Relaxed surfaces of Sc4GeN3 (P63/mmc)

Miller indices refer to the conventional cell with roughly a = 3.2 Å, c = 23.9 Å. A slab's termination, or an adsorbate's site, needn't be the most stable one. Unless it was free, the lattice is the bulk crystal's, which may come from another functional.

A (20-21) slab (16 Ge, 48 N and 64 Sc atoms), relaxed in r2SCAN with the first 83 atoms held:
128
Lattice="3.2116 0 0 1.6058 47.8029 0 0 0 30.8657" pbc="T T F"
N 1.606 47.479 11.835
Ge 1.606 17.596 11.951
Sc 3.212 34.258 11.993
Sc 3.212 3.45 12.055
Sc 1.606 22.294 12.224
N 3.212 38.149 12.22
N 3.212 11.587 12.529
N 1.606 26.185 12.451
N 3.212 44.791 12.607
Sc 3.212 15.361 12.749
Sc 1.606 0.879 12.834
N 1.606 32.827 12.838
Sc 3.212 19.723 13.003
Ge 1.606 5.578 13.108
Sc 1.606 36.718 13.065
N 3.212 23.497 13.223
Ge 1.606 41.416 13.339
Sc 1.606 10.276 13.381
Sc 3.212 27.271 13.443
N 1.606 14.167 13.608
Sc 1.606 46.115 13.613
Sc 3.212 31.633 13.697
N 3.212 2.202 13.84
N 3.212 35.407 13.917
N 1.606 20.809 13.995
Sc 3.212 39.181 14.137
N 3.212 8.845 14.227
Sc 1.606 24.7 14.222
Sc 3.212 43.543 14.392
Sc 3.212 12.735 14.453
Ge 1.606 29.398 14.496
N 3.212 47.317 14.612
Ge 3.212 17.434 14.727
Sc 1.606 3.288 14.832
Sc 1.606 34.096 14.77
Sc 3.212 22.132 15.001
N 1.606 37.987 14.996
Sc 1.606 7.651 15.086
N 3.212 26.023 15.228
N 1.606 11.425 15.306
N 1.606 44.63 15.384
Sc 1.606 15.199 15.526
Sc 3.212 0.717 15.61
N 3.212 32.665 15.615
Sc 1.606 19.561 15.78
Sc 3.212 36.556 15.842
Ge 3.212 5.416 15.884
N 1.606 23.335 16
Ge 3.212 41.254 16.116
Sc 3.212 10.114 16.158
Sc 1.606 27.109 16.22
N 3.212 14.005 16.385
Sc 3.212 45.953 16.389
Sc 1.606 31.471 16.474
N 1.606 2.041 16.616
N 1.606 35.245 16.694
N 3.212 20.647 16.772
Sc 1.606 39.019 16.914
N 1.606 8.683 17.003
Sc 3.212 24.538 16.999
Sc 1.606 12.574 17.23
Sc 1.606 43.382 17.168
Ge 3.212 29.236 17.272
N 1.606 47.156 17.388
Ge 1.606 17.272 17.504
Sc 3.212 33.935 17.546
Sc 3.212 3.127 17.608
Sc 1.606 21.97 17.778
N 3.212 37.825 17.773
Sc 3.212 7.489 17.862
N 1.606 25.861 18.004
N 3.212 11.263 18.082
N 3.212 44.468 18.16
Sc 3.212 15.037 18.302
Sc 1.606 0.555 18.387
N 1.606 32.504 18.392
Sc 1.606 36.394 18.618
Ge 1.606 5.254 18.661
N 3.212 23.173 18.777
Sc 1.606 9.952 18.935
Sc 3.212 26.947 18.996
N 1.606 13.843 19.161
Sc 1.606 45.791 19.166
Sc 3.212 20.145 7.577
Ge 1.606 41.734 8.061
N 1.606 21.125 8.441
Sc 3.212 39.453 8.648
Ge 3.212 17.719 8.936
Sc 3.212 43.951 8.9
N 1.606 38.3 9.471
Sc 3.212 22.449 9.592
N 1.606 44.973 9.845
Sc 1.606 15.553 9.995
Sc 1.606 19.814 10.23
Sc 3.212 36.911 10.409
N 1.606 23.635 10.481
Ge 3.212 41.601 10.483
N 3.212 14.377 10.835
Sc 3.212 46.356 10.93
N 3.212 20.982 11.199
N 1.606 35.587 11.163
Sc 1.606 39.4 11.374
N 1.606 2.46 11.493
Sc 3.212 24.87 11.522
Sc 1.606 43.7 11.609
Sc 1.606 12.915 11.768
Sc 3.212 31.256 19.236
N 3.212 35.065 19.449
N 3.212 1.882 19.476
Sc 1.606 24.385 19.671
N 3.212 8.547 19.803
Sc 3.212 12.439 19.931
Ge 1.606 29.051 20.113
Sc 1.606 33.742 20.202
N 3.212 47.009 20.16
Sc 1.606 3.08 20.478
Sc 1.606 7.277 20.639
N 1.606 11.098 20.818
N 3.212 25.665 20.762
Sc 3.212 0.361 21.013
N 3.212 32.35 21.139
Sc 3.212 9.827 21.566
Ge 3.212 5.115 21.693
Sc 1.606 26.718 21.711
Sc 1.606 31.195 21.961
Ge 3.212 28.917 22.547
N 1.606 8.4 22.566
Sc 3.212 7.335 23.322
